Relaxed structures: Pm-3m SrTiO3(110) on R-3 CaSnO3(10-14)

2 cells of SrTiO3(110) on 1 of CaSnO3(10-14), with [1-10] along [1-210]; the film is strained by +4.3% and −0.3% in the plane and −1.0% along its normal. The learned potential PET-MAD placed the film on the substrate, for up to three pairs of terminations. DFT then relaxed up to 6 Å on each side of the interface, with the rest of the substrate held and the rest of the film rigid, and the same atoms of each slab alone.

The interface (14 Ca, 84 O, 14 Sn, 14 Sr and 14 Ti atoms), relaxed in r2SCAN+rVV10:
140
Lattice="5.5036 0 0 0 8.1387 0 0 0 53.76" pbc="T T F"
O 3.832 0.21 7.18
O 5.064 5.6 7.805
O 0.91 1.284 7.89
Sn 5.427 7.565 8.15
Ca 5.488 3.33 8.261
Ca 2.918 5.326 8.565
Sn 2.73 0.902 8.702
O 3.362 2.914 8.902
O 1.753 7.175 9.033
O 4.33 8.088 9.798
O 1.128 4.163 10.03
O 2.09 1.298 10.705
O 3.705 5.09 10.757
Sn 2.743 3.206 10.972
Ca 2.737 7.132 11.238
Ca 0.01 0.783 11.504
Sn 0.004 4.688 11.682
O 4.544 2.817 11.891
O 0.659 6.604 11.996
O 1.628 3.708 12.642
O 3.876 7.909 13.023
O 0.962 0.671 13.743
O 4.838 5.008 13.682
Sn 0 6.93 13.973
Ca 0 2.704 14.169
Ca 2.752 4.496 14.473
Sn 2.752 0.269 14.669
O 1.79 6.528 14.898
O 3.418 2.191 14.96
O 4.379 7.429 15.619
O 1.124 3.492 16
O 2.086 0.591 16.66
O 3.713 4.393 16.721
Sn 2.752 2.513 16.951
Ca 2.752 6.425 17.147
Ca 0 0.079 17.45
Sn 0 3.991 17.646
O 4.542 2.111 17.876
O 0.666 5.913 17.938
O 1.628 3.012 18.597
O 3.876 7.213 18.978
O 4.838 4.312 19.637
O 0.962 8.114 19.699
Sn 0 6.234 19.929
Ca 0 2.008 20.125
Ca 2.752 3.8 20.428
Sn 2.752 7.713 20.624
O 3.418 1.496 20.915
O 1.79 5.833 20.854
O 4.379 6.734 21.575
O 1.124 2.796 21.956
O 2.101 8.028 22.6
O 3.692 3.698 22.724
Sn 2.74 1.811 22.888
Ca 2.765 5.744 23.115
Ca 0.006 7.59 23.38
Sn 5.493 3.28 23.625
O 4.494 1.451 23.89
O 0.687 5.179 23.852
O 1.564 2.231 24.518
O 4.021 6.517 24.889
O 1.062 7.45 25.491
O 4.93 3.663 25.71
Sn 0.16 5.578 25.853
Ca 2.787 3.028 26.155
Ca 0.113 1.26 26.272
Sn 2.855 7.116 26.425
O 2.057 5.147 26.53
O 3.438 0.87 26.783
O 4.601 6.363 27.55
O 1.301 2.579 27.907
O 1.778 7.124 28.206
Sr 2.872 5.042 29.122
Ti 0.178 7.027 29.133
O 5.388 0.682 29.217
Sr 2.834 0.903 29.244
Ti 0.267 2.96 29.348
O 0.324 4.777 29.38
O 4.013 2.905 30.212
O 4.114 6.776 30.423
O 1.375 2.63 30.734
O 1.357 6.963 30.738
O 3.02 0.75 31.926
Ti 2.946 2.958 31.909
O 2.847 4.791 31.901
Sr 0.168 5.011 31.938
Ti 2.909 7.029 31.861
Sr 0.165 0.763 31.966
O 4.426 2.853 33.127
O 4.365 6.857 33.213
O 1.674 2.79 33.352
O 1.623 6.899 33.353
O 0.192 0.801 34.625
Sr 2.944 0.801 34.625
Ti 0.192 2.835 34.625
O 0.192 4.87 34.625
Sr 2.944 4.87 34.625
Ti 0.192 6.905 34.625
O 1.568 2.835 35.991
O 4.32 2.835 35.991
O 1.568 6.905 35.991
O 4.32 6.905 35.991
Sr 0.192 0.801 37.357
O 2.944 0.801 37.357
Ti 2.944 2.835 37.357
Sr 0.192 4.87 37.357
O 2.944 4.87 37.357
Ti 2.944 6.905 37.357
O 1.568 2.835 38.722
O 4.32 2.835 38.722
O 1.568 6.905 38.722
O 4.32 6.905 38.722
O 0.192 0.801 40.088
Sr 2.944 0.801 40.088
Ti 0.192 2.835 40.088
O 0.192 4.87 40.088
Sr 2.944 4.87 40.088
Ti 0.192 6.905 40.088
O 1.568 2.835 41.454
O 4.32 2.835 41.454
O 1.568 6.905 41.454
O 4.32 6.905 41.454
Sr 0.209 0.769 42.767
O 2.937 0.835 42.818
Ti 2.982 2.72 42.837
Sr 0.209 4.839 42.767
O 2.937 4.904 42.818
Ti 2.982 6.79 42.837
O 1.324 2.836 43.971
O 1.324 6.906 43.971
O 4.027 2.825 44.384
O 4.027 6.895 44.384
O 0.038 0.765 45.547
Ti 0.382 2.874 45.499
O 0.038 4.834 45.547
Ti 0.382 6.943 45.499
Sr 2.925 0.789 45.556
Sr 2.925 4.858 45.556
O 1.751 2.816 46.578
O 1.751 6.886 46.578

The strained slab of Pm-3m SrTiO3(110) alone (42 O, 14 Sr and 14 Ti atoms), relaxed in r2SCAN+rVV10:
70
Lattice="5.5036 0 0 0 8.1387 0 0 0 32" pbc="T T F"
O 1.678 2.829 6.807
O 1.679 6.897 6.807
Sr 2.849 0.817 7.786
Sr 2.851 4.886 7.785
O 0 0.76 7.861
Ti 0.315 2.899 7.896
O 5.503 4.83 7.861
Ti 0.315 6.968 7.896
O 3.953 2.804 8.925
O 3.953 6.873 8.925
O 1.256 2.837 9.433
O 1.256 6.906 9.434
O 2.902 0.748 10.521
Ti 2.954 2.946 10.508
O 2.902 4.817 10.521
Ti 2.954 7.015 10.508
Sr 0.173 0.839 10.592
Sr 0.173 4.909 10.592
O 4.376 2.825 11.789
O 4.376 6.894 11.789
O 1.628 2.806 11.99
O 1.628 6.875 11.99
O 0.193 0.798 13.257
Sr 2.945 0.798 13.257
Ti 0.193 2.833 13.257
O 0.193 4.868 13.257
Sr 2.945 4.868 13.257
Ti 0.193 6.902 13.257
O 1.569 2.833 14.622
O 4.321 2.833 14.622
O 1.569 6.902 14.622
O 4.321 6.902 14.622
Sr 0.193 0.798 15.988
O 2.945 0.798 15.988
Ti 2.945 2.833 15.988
Sr 0.193 4.868 15.988
O 2.945 4.868 15.988
Ti 2.945 6.902 15.988
O 1.569 2.833 17.354
O 4.321 2.833 17.354
O 1.569 6.902 17.354
O 4.321 6.902 17.354
O 0.193 0.798 18.719
Sr 2.945 0.798 18.719
Ti 0.193 2.833 18.719
O 0.193 4.868 18.719
Sr 2.945 4.868 18.719
Ti 0.193 6.902 18.719
O 1.569 2.833 20.085
O 4.321 2.833 20.085
O 1.569 6.902 20.085
O 4.321 6.902 20.085
Sr 0.21 0.767 21.398
O 2.938 0.832 21.45
Sr 0.21 4.837 21.398
O 2.938 4.902 21.45
Ti 2.984 2.718 21.468
Ti 2.984 6.787 21.468
O 1.325 2.834 22.602
O 1.325 6.903 22.602
O 4.028 2.823 23.015
O 4.028 6.893 23.015
Ti 0.384 2.871 24.13
Ti 0.384 6.941 24.13
O 0.039 0.763 24.178
Sr 2.926 0.787 24.187
O 0.039 4.832 24.178
Sr 2.926 4.856 24.187
O 1.752 2.814 25.209
O 1.752 6.883 25.209
